Relaxed point defects in Pt2SbP3 (P21)

Each is one defect in a periodic cell, named by the atoms that it adds and removes. Nearby atoms may have rearranged, and its site needn't be the most stable one. Unless it was free, the lattice is the bulk crystal's, which may come from another functional.

One Pt vacancy (P24Pt15Sb8, charge -2), relaxed in r2SCAN+rVV10:
47
Lattice="-5.8285 5.9181 -5.8423 -5.8285 -5.9181 -5.8423 -6.0053 5.9181 6.0191" pbc="T T T"
P -11.033 -0.633 -10.806
P -11.095 3.672 -7.952
P -9.481 0.858 -7.937
Pt -11.625 0.036 -7.253
P -12.379 2.363 -6.664
Sb -8.131 4.902 -6.725
Sb -8.08 -0.657 -6.61
Sb -9.422 2.33 -5.36
P -5.202 -0.639 -4.977
P -11.109 -0.625 -4.888
P -11.116 5.275 -4.914
Pt -5.985 -2.919 -4.349
Pt -11.827 3.002 -4.3
Pt -5.899 3.007 -4.3
Pt -8.819 -0.017 -4.212
Pt -8.804 5.815 -4.228
Pt -14.723 5.899 -4.066
P -6.515 0.681 -3.677
P -6.524 6.57 -3.692
P -8.118 -2.225 -3.59
P -12.417 0.676 -3.606
P -8.137 3.614 -3.64
P -12.414 6.583 -3.57
P -13.993 3.684 -3.484
P -3.637 0.678 -2.152
P -9.592 0.739 -2.107
P -9.542 6.626 -2.107
P -11.148 3.585 -2.012
P -5.226 3.634 -2.041
P -11.143 9.497 -1.934
Pt -2.926 2.881 -1.567
Pt -8.86 2.909 -1.47
Pt -8.842 8.826 -1.496
Pt -5.848 0.067 -1.424
Pt -11.747 -0.006 -1.327
Pt -11.676 5.916 -1.305
Sb -8.196 -0.646 -0.655
P -12.476 2.275 -0.708
P -6.552 2.347 -0.745
Sb -8.15 5.242 -0.653
P -12.386 8.195 -0.613
Sb -3.672 2.266 0.826
Sb -9.574 8.225 0.905
Sb -9.568 2.351 1.031
Pt -6.03 3.006 1.628
Pt -8.905 5.884 1.738
P -8.177 3.765 2.526

One Pt vacancy (P24Pt15Sb8, charge -4), relaxed in r2SCAN+rVV10:
47
Lattice="-5.8285 5.9181 -5.8423 -5.8285 -5.9181 -5.8423 -6.0053 5.9181 6.0191" pbc="T T T"
P -11.028 -0.63 -10.812
P -9.509 0.876 -8.008
P -11.065 3.652 -7.95
Pt -11.631 0.03 -7.255
P -12.369 2.362 -6.654
Sb -8.107 -0.621 -6.638
Sb -8.085 4.901 -6.62
Sb -9.469 2.301 -5.356
P -5.201 -0.636 -4.982
P -11.111 -0.619 -4.891
P -11.105 5.28 -4.909
Pt -5.976 -2.924 -4.347
Pt -11.828 2.99 -4.269
Pt -5.909 3.016 -4.311
Pt -8.821 -0.018 -4.2
Pt -8.806 5.852 -4.206
Pt -14.732 5.872 -4.093
P -6.52 0.679 -3.675
P -8.161 3.614 -3.65
P -6.528 6.572 -3.691
P -8.112 -2.234 -3.595
P -12.419 0.663 -3.591
P -12.422 6.578 -3.578
P -14.004 3.688 -3.486
P -3.598 0.647 -2.112
P -9.58 0.741 -2.11
P -5.222 3.633 -2.056
P -9.551 6.63 -2.08
P -11.15 3.58 -2.009
P -11.155 9.503 -1.941
Pt -2.923 2.893 -1.569
Pt -8.853 2.905 -1.473
Pt -8.844 8.827 -1.486
Pt -5.834 0.055 -1.423
Pt -11.739 0.016 -1.318
Pt -11.688 5.926 -1.31
P -6.543 2.344 -0.754
Sb -8.185 -0.654 -0.668
P -12.481 2.281 -0.702
Sb -8.16 5.243 -0.647
P -12.438 8.217 -0.62
Sb -3.663 2.263 0.813
Sb -9.583 8.223 0.916
Sb -9.546 2.353 1.026
Pt -6.021 3.013 1.581
Pt -8.907 5.879 1.732
P -8.139 3.75 2.51

One Pt vacancy (P24Pt15Sb8, charge -1, atomic moments summing to 0.6 μB), loosely relaxed in r2SCAN+rVV10:
47
Lattice="-5.8285 5.9181 -5.8423 -5.8285 -5.9181 -5.8423 -6.0053 5.9181 6.0191" pbc="T T T"
P -11.029 -0.634 -10.807
P -9.486 0.847 -7.95
P -11.112 3.661 -7.921
Pt -11.628 0.03 -7.255
Sb -8.116 4.9 -6.729
Sb -8.094 -0.662 -6.609
P -12.39 2.339 -6.644
Sb -9.436 2.325 -5.333
P -5.201 -0.636 -4.974
P -11.11 -0.628 -4.892
P -11.113 5.276 -4.905
Pt -5.97 -2.913 -4.339
Pt -11.838 3.006 -4.301
Pt -5.923 3.004 -4.311
Pt -8.822 -0.025 -4.212
Pt -8.803 5.814 -4.229
Pt -14.725 5.893 -4.071
P -6.516 0.674 -3.674
P -6.52 6.572 -3.692
P -8.119 -2.228 -3.589
P -12.414 0.676 -3.605
P -8.142 3.624 -3.628
P -12.418 6.587 -3.577
P -13.997 3.688 -3.482
P -3.627 0.676 -2.152
P -9.587 0.74 -2.11
P -5.231 3.626 -2.05
P -9.55 6.63 -2.111
P -11.154 3.598 -2.005
P -11.128 9.525 -1.968
Pt -2.924 2.878 -1.566
Pt -8.869 2.912 -1.469
Pt -8.842 8.825 -1.491
Pt -5.828 0.062 -1.416
Pt -11.737 0.001 -1.327
Pt -11.699 5.938 -1.31
P -6.558 2.338 -0.754
Sb -8.187 -0.647 -0.658
P -12.473 2.279 -0.7
Sb -8.156 5.244 -0.656
P -12.334 8.226 -0.608
Sb -3.673 2.261 0.822
Sb -9.569 8.223 0.912
Sb -9.566 2.342 1.025
Pt -6.033 3.006 1.614
Pt -8.899 5.883 1.737
P -8.173 3.757 2.503

One Pt vacancy (P24Pt15Sb8, charge -3, atomic moments summing to 0.7 μB), relaxed in r2SCAN+rVV10:
47
Lattice="-5.8285 5.9181 -5.8423 -5.8285 -5.9181 -5.8423 -6.0053 5.9181 6.0191" pbc="T T T"
P -11.031 -0.634 -10.809
P -9.495 0.863 -7.974
P -11.082 3.662 -7.951
Pt -11.631 0.03 -7.257
P -12.375 2.361 -6.66
Sb -8.108 4.907 -6.671
Sb -8.09 -0.638 -6.625
Sb -9.446 2.317 -5.354
P -5.198 -0.637 -4.978
P -11.108 -0.622 -4.892
P -11.11 5.277 -4.91
Pt -5.983 -2.919 -4.35
Pt -11.83 2.997 -4.285
Pt -5.908 3.011 -4.306
Pt -8.82 -0.017 -4.207
Pt -8.804 5.836 -4.218
Pt -14.728 5.883 -4.08
P -6.517 0.679 -3.675
P -6.524 6.573 -3.694
P -8.117 -2.23 -3.591
P -12.414 0.669 -3.598
P -8.151 3.616 -3.643
P -12.419 6.579 -3.573
P -14 3.685 -3.483
P -9.584 0.739 -2.109
P -3.615 0.665 -2.133
P -9.544 6.63 -2.093
P -11.149 3.584 -2.012
P -5.225 3.631 -2.049
P -11.15 9.498 -1.939
Pt -2.925 2.888 -1.564
Pt -8.858 2.907 -1.471
Pt -8.844 8.829 -1.488
Pt -5.837 0.062 -1.423
Pt -11.741 0.004 -1.322
Pt -11.678 5.921 -1.306
P -6.55 2.345 -0.75
Sb -8.187 -0.649 -0.662
P -12.478 2.278 -0.707
Sb -8.156 5.242 -0.648
P -12.411 8.202 -0.618
Sb -3.669 2.264 0.82
Sb -9.581 8.225 0.912
Sb -9.559 2.349 1.027
Pt -6.028 3.009 1.604
Pt -8.903 5.884 1.736
P -8.161 3.757 2.515

One Sb vacancy (P24Pt16Sb7, charge -3), relaxed in r2SCAN+rVV10:
47
Lattice="-5.8285 5.9181 -5.8423 -5.8285 -5.9181 -5.8423 -6.0053 5.9181 6.0191" pbc="T T T"
P -10.976 -0.569 -10.825
P -12.298 0.687 -9.542
P -9.505 0.753 -8.095
P -11.059 3.629 -7.955
Pt -8.767 2.901 -7.444
Pt -11.633 0.043 -7.26
Sb -8.092 -0.645 -6.616
P -12.373 2.338 -6.62
P -5.179 -0.684 -4.984
Sb -9.484 2.304 -5.025
P -11.114 5.293 -4.878
Pt -5.911 -2.912 -4.363
Pt -5.938 3.016 -4.364
Pt -8.826 -0.033 -4.182
Pt -11.84 2.99 -4.237
Pt -8.804 5.88 -4.195
Pt -14.746 5.841 -4.082
P -6.505 0.653 -3.693
P -8.075 -2.205 -3.564
P -8.07 3.722 -3.598
P -12.472 6.595 -3.604
P -13.982 3.678 -3.472
P -3.63 0.725 -2.179
P -9.557 0.735 -2.052
P -5.227 3.604 -2.066
P -9.552 6.64 -2.071
P -11.175 9.549 -1.999
P -11.112 3.608 -1.948
Pt -2.901 2.889 -1.551
Pt -8.822 2.884 -1.5
Pt -8.858 8.833 -1.468
Pt -5.796 0.034 -1.418
Pt -11.711 0.048 -1.318
Pt -11.718 5.961 -1.343
Sb -2.231 -0.693 -0.769
P -6.577 2.308 -0.766
P -12.487 8.253 -0.705
Sb -8.168 -0.637 -0.619
P -12.385 2.323 -0.636
Sb -8.159 5.203 -0.64
Sb -3.666 2.328 0.864
Sb -9.579 8.194 0.935
P -5.314 5.285 0.964
Pt -6.07 2.995 1.584
Pt -8.895 5.841 1.755
P -8.452 3.473 2.117
P -6.606 6.565 2.26

One Sb vacancy (P24Pt16Sb7, charge +2, atomic moments summing to 0.6 μB), loosely relaxed in r2SCAN+rVV10:
47
Lattice="-5.8285 5.9181 -5.8423 -5.8285 -5.9181 -5.8423 -6.0053 5.9181 6.0191" pbc="T T T"
P -10.998 -0.575 -10.815
P -12.34 0.676 -9.515
P -9.507 0.714 -8.023
P -11.098 3.639 -7.918
Pt -8.808 2.885 -7.495
Pt -11.632 0.044 -7.244
Sb -8.055 -0.674 -6.591
P -12.383 2.314 -6.618
P -5.189 -0.667 -4.987
Sb -9.517 2.261 -5.029
P -11.116 -0.64 -4.889
P -11.118 5.284 -4.885
Pt -5.947 -2.92 -4.315
Pt -11.87 3.008 -4.262
Pt -5.953 3.008 -4.337
Pt -8.788 -0.065 -4.184
Pt -8.818 5.851 -4.178
Pt -14.736 5.894 -4.074
P -6.49 0.654 -3.679
P -8.095 -2.25 -3.589
P -12.413 0.674 -3.586
P -8.088 3.705 -3.617
P -12.442 6.587 -3.579
P -14.012 3.706 -3.516
P -3.648 0.732 -2.185
P -9.553 0.725 -2.066
P -5.234 3.632 -2.07
P -9.564 6.658 -2.083
P -11.123 3.619 -1.993
P -11.159 9.563 -1.989
Pt -2.921 2.913 -1.587
Pt -8.822 2.885 -1.539
Pt -8.838 8.82 -1.491
Pt -5.792 0.038 -1.411
Pt -11.702 0.053 -1.326
Pt -11.702 5.961 -1.334
Sb -2.226 -0.685 -0.766
P -6.565 2.298 -0.812
P -12.389 2.319 -0.673
Sb -8.161 5.211 -0.68
P -12.475 8.236 -0.708
Sb -8.156 -0.658 -0.622
Sb -3.694 2.276 0.816
Sb -9.603 8.186 0.915
Pt -6.102 3.009 1.588
Pt -8.905 5.8 1.75
P -8.205 3.685 2.339

One Sb vacancy (P24Pt16Sb7, charge -2, atomic moments summing to 0.7 μB), relaxed in r2SCAN+rVV10:
47
Lattice="-5.8285 5.9181 -5.8423 -5.8285 -5.9181 -5.8423 -6.0053 5.9181 6.0191" pbc="T T T"
P -10.98 -0.575 -10.822
P -12.304 0.686 -9.539
P -9.502 0.754 -8.075
P -11.058 3.628 -7.952
Pt -8.777 2.898 -7.437
Pt -11.635 0.042 -7.259
Sb -8.089 -0.651 -6.606
P -12.375 2.331 -6.631
P -5.174 -0.68 -4.987
Sb -9.498 2.294 -5.018
P -11.112 5.289 -4.882
Pt -5.909 -2.911 -4.358
Pt -5.935 3.005 -4.355
Pt -11.858 2.988 -4.255
Pt -8.809 -0.039 -4.177
Pt -8.802 5.868 -4.185
Pt -14.733 5.889 -4.094
P -6.496 0.65 -3.694
P -8.079 -2.22 -3.577
P -8.073 3.709 -3.592
P -12.456 6.6 -3.599
P -13.996 3.699 -3.489
P -3.628 0.718 -2.165
P -9.554 0.739 -2.051
P -5.23 3.614 -2.062
P -9.555 6.642 -2.069
P -11.122 3.61 -1.966
P -11.174 9.555 -2
Pt -2.908 2.9 -1.561
Pt -8.823 2.891 -1.493
Pt -8.858 8.834 -1.478
Pt -5.796 0.037 -1.418
Pt -11.709 0.05 -1.319
Pt -11.72 5.962 -1.336
Sb -2.224 -0.703 -0.761
P -6.568 2.311 -0.768
P -12.394 2.326 -0.651
P -12.481 8.252 -0.71
Sb -8.161 -0.646 -0.627
Sb -8.157 5.214 -0.634
Sb -3.674 2.308 0.846
Sb -9.576 8.203 0.929
P -5.306 5.281 0.97
Pt -6.067 3.006 1.591
Pt -8.907 5.842 1.761
P -8.444 3.46 2.125
P -6.608 6.566 2.263

One Sb vacancy (P24Pt16Sb7, charge -4, atomic moments summing to 0.7 μB), loosely relaxed in r2SCAN+rVV10:
47
Lattice="-5.8285 5.9181 -5.8423 -5.8285 -5.9181 -5.8423 -6.0053 5.9181 6.0191" pbc="T T T"
P -10.97 -0.563 -10.826
P -12.295 0.69 -9.545
P -9.499 0.751 -8.094
P -11.062 3.62 -7.969
Pt -8.762 2.9 -7.45
Pt -11.633 0.045 -7.258
Sb -8.094 -0.646 -6.61
P -12.374 2.339 -6.622
P -5.177 -0.685 -4.986
Sb -9.483 2.306 -5.033
P -11.114 5.291 -4.874
Pt -5.926 -2.918 -4.376
Pt -5.936 3.03 -4.367
Pt -8.82 -0.027 -4.177
Pt -11.84 2.984 -4.235
Pt -8.801 5.883 -4.201
Pt -14.746 5.846 -4.079
P -6.497 0.657 -3.696
P -8.084 -2.204 -3.554
P -8.073 3.713 -3.599
P -12.473 6.6 -3.606
P -13.978 3.678 -3.46
P -3.631 0.713 -2.177
P -9.555 0.751 -2.051
P -5.232 3.603 -2.069
P -9.545 6.632 -2.072
P -11.174 9.547 -2.001
P -11.114 3.602 -1.94
Pt -8.829 2.892 -1.497
Pt -2.911 2.886 -1.545
Pt -8.868 8.839 -1.463
Pt -5.797 0.028 -1.415
Pt -11.711 0.052 -1.32
Pt -11.715 5.957 -1.343
Sb -2.233 -0.695 -0.769
P -6.589 2.313 -0.76
P -12.481 8.248 -0.705
Sb -8.174 -0.629 -0.612
P -12.396 2.322 -0.636
Sb -8.16 5.195 -0.631
Sb -3.663 2.324 0.862
Sb -9.573 8.208 0.949
P -5.307 5.29 0.96
Pt -6.057 2.997 1.577
Pt -8.894 5.849 1.75
P -8.443 3.45 2.099
P -6.603 6.562 2.257

One P vacancy (P23Pt16Sb8, charge -1), loosely relaxed in r2SCAN+rVV10:
47
Lattice="-5.8285 5.9181 -5.8423 -5.8285 -5.9181 -5.8423 -6.0053 5.9181 6.0191" pbc="T T T"
P -12.334 0.676 -9.527
P -9.478 0.719 -8.035
P -11.123 3.632 -7.906
Pt -8.865 2.917 -7.473
Pt -11.613 0.025 -7.23
Sb -8.021 -0.616 -6.595
P -12.38 2.314 -6.611
P -5.185 -0.636 -5
Sb -9.474 2.304 -5.04
P -5.192 5.26 -4.959
P -11.102 -0.655 -4.871
P -11.112 5.289 -4.878
Pt -5.955 -2.907 -4.339
Pt -11.861 2.982 -4.26
Pt -8.808 -0.038 -4.197
Pt -5.944 3.058 -4.199
Pt -8.8 5.873 -4.194
Pt -14.731 5.854 -4.099
P -6.5 0.705 -3.701
P -8.11 -2.218 -3.59
P -12.425 0.658 -3.598
P -8.104 3.692 -3.567
P -12.428 6.589 -3.552
P -14.037 3.662 -3.533
P -3.619 0.716 -2.16
P -9.554 0.708 -2.098
P -9.548 6.622 -2.099
P -11.135 3.561 -1.994
P -5.211 3.655 -2.011
P -11.282 9.448 -1.931
Pt -2.939 2.929 -1.566
Pt -8.838 2.884 -1.483
Pt -8.844 8.824 -1.504
Pt -5.793 0.048 -1.416
Pt -11.644 5.857 -1.358
Pt -11.701 0.036 -1.35
P -6.552 2.309 -0.773
Sb -8.159 -0.681 -0.663
Sb -2.208 -0.727 -0.746
P -12.486 2.329 -0.683
Sb -8.15 5.24 -0.652
Sb -3.686 2.295 0.827
Sb -9.591 2.286 0.917
Sb -9.684 8.203 0.873
Pt -6.041 3.004 1.577
Pt -8.903 5.879 1.738
P -8.187 3.696 2.343

One P vacancy (P23Pt16Sb8, charge -2, atomic moments summing to 0.7 μB), loosely relaxed in r2SCAN+rVV10:
47
Lattice="-5.8285 5.9181 -5.8423 -5.8285 -5.9181 -5.8423 -6.0053 5.9181 6.0191" pbc="T T T"
P -12.336 0.679 -9.525
P -9.465 0.726 -8.025
P -11.135 3.65 -7.926
Pt -8.883 2.927 -7.476
Pt -11.608 0.032 -7.233
Sb -8.016 -0.625 -6.593
P -12.384 2.332 -6.623
Sb -9.461 2.299 -5.055
P -5.189 -0.631 -5.011
P -5.2 5.259 -4.959
P -11.117 5.286 -4.88
Pt -5.965 -2.905 -4.351
Pt -11.849 2.97 -4.262
Pt -8.81 -0.041 -4.196
Pt -5.943 3.057 -4.2
Pt -8.804 5.871 -4.191
Pt -14.731 5.853 -4.094
P -6.502 0.707 -3.709
P -8.111 -2.222 -3.588
P -12.425 0.66 -3.598
P -8.106 3.687 -3.567
P -14.03 3.652 -3.531
P -12.423 6.583 -3.537
P -3.628 0.711 -2.152
P -9.557 0.713 -2.096
P -9.557 6.627 -2.092
P -11.133 3.559 -2.002
P -5.206 3.658 -2.008
P -11.258 9.449 -1.931
Pt -2.931 2.921 -1.566
Pt -8.836 2.886 -1.481
Pt -8.844 8.824 -1.501
Pt -5.818 0.057 -1.427
Pt -11.645 5.849 -1.351
Pt -11.703 0.032 -1.345
P -6.547 2.316 -0.765
Sb -8.169 -0.68 -0.658
Sb -2.21 -0.74 -0.744
P -12.472 2.31 -0.691
Sb -8.149 5.245 -0.654
Sb -3.683 2.293 0.828
Sb -9.59 2.291 0.923
Sb -9.684 8.206 0.873
P -5.277 5.266 0.972
Pt -6.033 3.009 1.577
Pt -8.905 5.877 1.742
P -8.182 3.69 2.36

One interstitial Pt atom (P24Pt17Sb8, charge +2), loosely relaxed in r2SCAN+rVV10:
49
Lattice="-5.8285 5.9181 -5.8423 -5.8285 -5.9181 -5.8423 -6.0053 5.9181 6.0191" pbc="T T T"
P -9.482 0.72 -8.041
P -10.998 3.72 -7.768
Pt -8.748 2.883 -7.417
Pt -11.592 0.015 -7.173
Sb -8.051 -0.683 -6.605
P -12.353 2.344 -6.584
Pt -6.142 -4.9 -5.278
Sb -9.472 2.3 -5.003
P -11.053 -0.666 -4.908
P -5.137 -0.567 -4.896
P -11.107 5.302 -4.882
Pt -11.835 3.025 -4.285
Pt -5.92 2.984 -4.346
Pt -8.785 -0.037 -4.197
Pt -5.877 -2.616 -4.085
Pt -14.677 5.857 -4.113
Pt -8.868 5.879 -4.146
P -12.399 0.668 -3.696
P -8.103 -2.171 -3.558
P -6.489 0.713 -3.645
P -13.977 3.701 -3.563
P -8.062 3.718 -3.595
P -12.415 6.604 -3.598
P -6.812 6.813 -3.198
P -3.632 0.722 -2.154
P -9.516 0.73 -2.131
P -5.238 3.638 -2.074
P -11.09 3.668 -2.043
P -9.575 6.645 -2.041
P -11.116 9.475 -2.037
Pt -2.95 2.908 -1.654
Pt -11.649 -0.091 -1.576
Pt -8.852 2.907 -1.493
Pt -8.838 8.816 -1.491
Pt -5.768 0.076 -1.358
Pt -11.702 5.95 -1.318
P -12.54 2.249 -1.122
Sb -2.193 -0.706 -0.753
P -6.549 2.334 -0.778
Sb -8.129 -0.669 -0.68
P -12.452 8.198 -0.711
Sb -8.151 5.216 -0.62
Sb -3.645 2.309 0.803
Sb -9.658 2.313 0.922
Sb -9.569 8.164 0.904
P -10.977 10.966 0.908
Pt -6.013 2.989 1.576
Pt -8.854 5.866 1.769
P -8.15 3.684 2.345

One interstitial Pt atom (P24Pt17Sb8, charge +4), loosely relaxed in r2SCAN+rVV10:
49
Lattice="-5.8285 5.9181 -5.8423 -5.8285 -5.9181 -5.8423 -6.0053 5.9181 6.0191" pbc="T T T"
P -9.488 0.717 -8.028
P -11.018 3.733 -7.721
Pt -8.759 2.87 -7.413
Pt -11.606 0.044 -7.174
Sb -8.033 -0.696 -6.612
P -12.364 2.349 -6.55
Pt -6.106 -4.856 -5.299
Sb -9.481 2.287 -5.002
P -11.055 -0.667 -4.913
P -5.15 -0.578 -4.89
P -11.094 5.305 -4.871
Pt -5.927 2.999 -4.351
Pt -11.833 3.025 -4.285
Pt -8.766 -0.046 -4.196
Pt -14.675 5.848 -4.109
Pt -8.844 5.898 -4.121
Pt -5.93 -2.641 -4.02
P -12.41 0.666 -3.7
P -6.492 0.724 -3.654
P -13.966 3.708 -3.562
P -8.05 3.721 -3.613
P -12.416 6.607 -3.599
P -8.127 -2.157 -3.522
P -6.795 6.828 -3.22
P -9.516 0.735 -2.135
P -3.633 0.726 -2.148
P -11.075 3.679 -2.057
P -5.225 3.656 -2.079
P -9.579 6.659 -2.02
P -11.135 9.47 -2.032
Pt -2.934 2.902 -1.661
Pt -11.643 -0.099 -1.574
Pt -8.839 2.913 -1.517
Pt -8.854 8.812 -1.472
Pt -5.765 0.09 -1.357
Pt -11.702 5.951 -1.326
P -12.522 2.218 -1.201
Sb -2.177 -0.714 -0.754
P -6.54 2.331 -0.799
Sb -8.12 -0.666 -0.678
P -12.457 8.187 -0.711
Sb -8.143 5.212 -0.618
Sb -3.634 2.319 0.796
Sb -9.626 2.258 0.865
Sb -9.581 8.162 0.932
P -10.978 10.967 0.905
Pt -6.032 2.986 1.566
Pt -8.875 5.85 1.775
P -8.194 3.673 2.341

One interstitial Pt atom (P24Pt17Sb8, charge -2), relaxed in r2SCAN+rVV10:
49
Lattice="-5.8285 5.9181 -5.8423 -5.8285 -5.9181 -5.8423 -6.0053 5.9181 6.0191" pbc="T T T"
P -9.494 0.689 -8.045
P -11.028 3.47 -8.001
Pt -8.75 2.87 -7.435
Pt -11.638 0.044 -7.28
P -12.371 2.268 -6.653
Sb -8.096 -0.706 -6.566
P -10.909 5.01 -5.101
P -5.17 -0.69 -4.979
Sb -9.484 2.261 -5.05
P -5.246 5.238 -5.01
P -11.082 -0.493 -4.902
Pt -5.944 -2.977 -4.375
Pt -11.851 2.948 -4.274
Pt -5.949 2.968 -4.335
Pt -8.781 -0.039 -4.183
Pt -8.774 5.816 -4.237
Pt -14.849 5.787 -4.13
P -6.478 0.618 -3.663
P -6.521 6.556 -3.714
P -8.103 -2.27 -3.616
P -12.428 0.695 -3.588
P -8.101 3.654 -3.613
P -14.009 3.67 -3.51
P -12.888 6.832 -3.048
P -3.636 0.693 -2.209
P -9.636 6.634 -2.182
P -9.526 0.732 -2.081
P -5.233 3.631 -2.089
P -11.197 3.62 -2.01
P -11.135 9.554 -1.978
Pt -5.684 -0.261 -1.608
Pt -2.957 2.881 -1.581
Pt -8.907 2.984 -1.518
Pt -8.852 8.8 -1.51
Pt -11.697 0.027 -1.332
Pt -11.708 5.869 -1.25
Sb -2.215 -0.698 -0.794
Sb -8.116 -0.71 -0.702
P -12.482 2.3 -0.711
P -6.697 2.687 -0.682
Sb -8.204 5.327 -0.689
P -12.452 8.205 -0.647
Pt -6.411 0.904 0.668
Sb -3.745 2.268 0.816
Sb -9.58 2.276 0.887
Sb -9.595 8.201 0.894
Pt -5.982 3.34 1.589
Pt -8.912 5.866 1.735
P -8.19 3.718 2.349

One interstitial Pt atom (P24Pt17Sb8, charge -4), loosely relaxed in r2SCAN+rVV10:
49
Lattice="-5.8285 5.9181 -5.8423 -5.8285 -5.9181 -5.8423 -6.0053 5.9181 6.0191" pbc="T T T"
P -12.315 0.661 -9.543
P -9.498 0.718 -8.036
P -11.061 3.587 -7.961
Pt -8.772 2.902 -7.432
Pt -11.632 0.047 -7.28
Sb -8.102 -0.702 -6.574
P -12.382 2.304 -6.64
Sb -9.537 2.294 -5.055
P -10.781 4.9 -5.128
P -5.179 -0.673 -4.987
P -5.233 5.266 -5.017
P -11.114 -0.531 -4.921
Pt -5.933 -2.934 -4.35
Pt -5.97 2.973 -4.392
Pt -8.815 -0.029 -4.213
Pt -11.893 2.918 -4.221
Pt -8.744 5.841 -4.162
Pt -14.841 5.821 -4.109
P -6.535 0.68 -3.77
P -8.111 -2.254 -3.625
P -8.105 3.652 -3.606
P -14.022 3.685 -3.495
P -12.864 6.837 -3.009
P -3.633 0.695 -2.2
P -9.552 0.703 -2.085
P -5.226 3.634 -2.119
P -9.615 6.619 -2.127
P -11.164 3.627 -2.023
P -11.149 9.553 -1.992
Pt -5.793 -0.05 -1.721
Pt -2.955 2.879 -1.578
Pt -8.882 2.924 -1.511
Pt -8.855 8.81 -1.51
Pt -11.72 0.026 -1.34
Pt -11.698 5.858 -1.221
P -6.633 2.413 -0.818
Sb -8.105 -0.706 -0.684
Sb -2.223 -0.701 -0.737
P -12.466 2.316 -0.705
Sb -8.169 5.272 -0.667
P -12.479 8.229 -0.682
Pt -6.31 0.787 0.763
Sb -3.751 2.249 0.821
Sb -9.58 2.291 0.903
Sb -9.598 8.211 0.896
Pt -5.985 3.295 1.585
Pt -8.922 5.867 1.736
P -6.612 6.582 2.248
P -8.18 3.719 2.348

One interstitial Pt atom (P24Pt17Sb8, charge +1, atomic moments summing to 0.7 μB), loosely relaxed in r2SCAN+rVV10:
49
Lattice="-5.8285 5.9181 -5.8423 -5.8285 -5.9181 -5.8423 -6.0053 5.9181 6.0191" pbc="T T T"
P -12.617 0.926 -9.054
P -9.472 0.717 -8.039
P -11.003 3.713 -7.784
Pt -8.746 2.893 -7.411
Pt -11.593 0.014 -7.183
Sb -8.054 -0.675 -6.597
P -12.354 2.349 -6.571
Pt -6.135 -4.926 -5.3
Sb -9.471 2.303 -5.007
P -11.057 -0.663 -4.915
P -5.149 -0.575 -4.921
P -11.107 5.301 -4.888
Pt -11.837 3.023 -4.279
Pt -5.921 2.979 -4.336
Pt -8.788 -0.036 -4.196
Pt -5.894 -2.635 -4.089
Pt -14.673 5.857 -4.105
Pt -8.863 5.881 -4.144
P -12.402 0.664 -3.688
P -6.485 0.7 -3.654
P -8.117 -2.176 -3.555
P -8.067 3.711 -3.584
P -12.408 6.602 -3.595
P -13.987 3.691 -3.55
P -3.626 0.721 -2.163
P -9.512 0.726 -2.13
P -5.238 3.636 -2.077
P -11.087 3.672 -2.036
P -9.569 6.643 -2.046
P -11.12 9.47 -2.038
Pt -11.644 -0.105 -1.594
Pt -2.945 2.914 -1.646
Pt -8.847 2.907 -1.486
Pt -8.842 8.821 -1.489
Pt -5.769 0.07 -1.371
Pt -11.705 5.961 -1.318
P -12.533 2.29 -1.077
Sb -2.195 -0.694 -0.753
P -6.544 2.332 -0.776
Sb -8.129 -0.665 -0.67
P -12.453 8.208 -0.701
Sb -8.149 5.222 -0.621
Sb -3.65 2.313 0.802
Sb -9.651 2.308 0.927
Sb -9.568 8.174 0.9
P -10.97 10.945 0.89
Pt -6.019 2.987 1.578
Pt -8.861 5.873 1.762
P -8.162 3.681 2.346

One interstitial Pt atom (P24Pt17Sb8, charge -1, atomic moments summing to 0.7 μB), loosely relaxed in r2SCAN+rVV10:
49
Lattice="-5.8285 5.9181 -5.8423 -5.8285 -5.9181 -5.8423 -6.0053 5.9181 6.0191" pbc="T T T"
P -9.494 0.681 -8.014
P -11.034 3.465 -8.003
Pt -8.746 2.859 -7.444
Pt -11.64 0.054 -7.28
Sb -8.097 -0.719 -6.551
P -12.386 2.271 -6.649
P -10.901 4.99 -5.119
P -5.182 -0.683 -4.983
Sb -9.485 2.261 -5.044
P -5.235 5.247 -5.009
P -11.085 -0.504 -4.897
Pt -5.955 -2.982 -4.376
Pt -11.861 2.95 -4.273
Pt -5.955 2.974 -4.34
Pt -8.785 -0.039 -4.176
Pt -8.78 5.824 -4.233
Pt -14.841 5.809 -4.096
P -6.488 0.624 -3.666
P -6.521 6.559 -3.714
P -8.107 -2.264 -3.61
P -12.429 0.689 -3.585
P -8.103 3.659 -3.609
P -14.02 3.665 -3.513
P -12.817 6.765 -3.105
P -3.633 0.689 -2.212
P -9.627 6.629 -2.165
P -9.528 0.731 -2.077
P -5.227 3.641 -2.099
P -11.196 3.618 -2.008
P -11.134 9.569 -1.972
Pt -5.681 -0.269 -1.617
Pt -2.957 2.879 -1.587
Pt -8.906 2.973 -1.517
Pt -8.862 8.803 -1.509
Pt -11.696 0.033 -1.323
Pt -11.724 5.89 -1.251
Sb -2.216 -0.699 -0.789
Sb -8.117 -0.708 -0.689
P -12.487 2.302 -0.71
P -6.687 2.694 -0.71
Sb -8.199 5.316 -0.686
P -12.45 8.226 -0.659
Pt -6.344 0.919 0.639
Sb -3.746 2.277 0.815
Sb -9.598 2.276 0.887
Sb -9.602 8.2 0.892
Pt -6.004 3.336 1.618
Pt -8.914 5.868 1.729
P -8.213 3.717 2.345
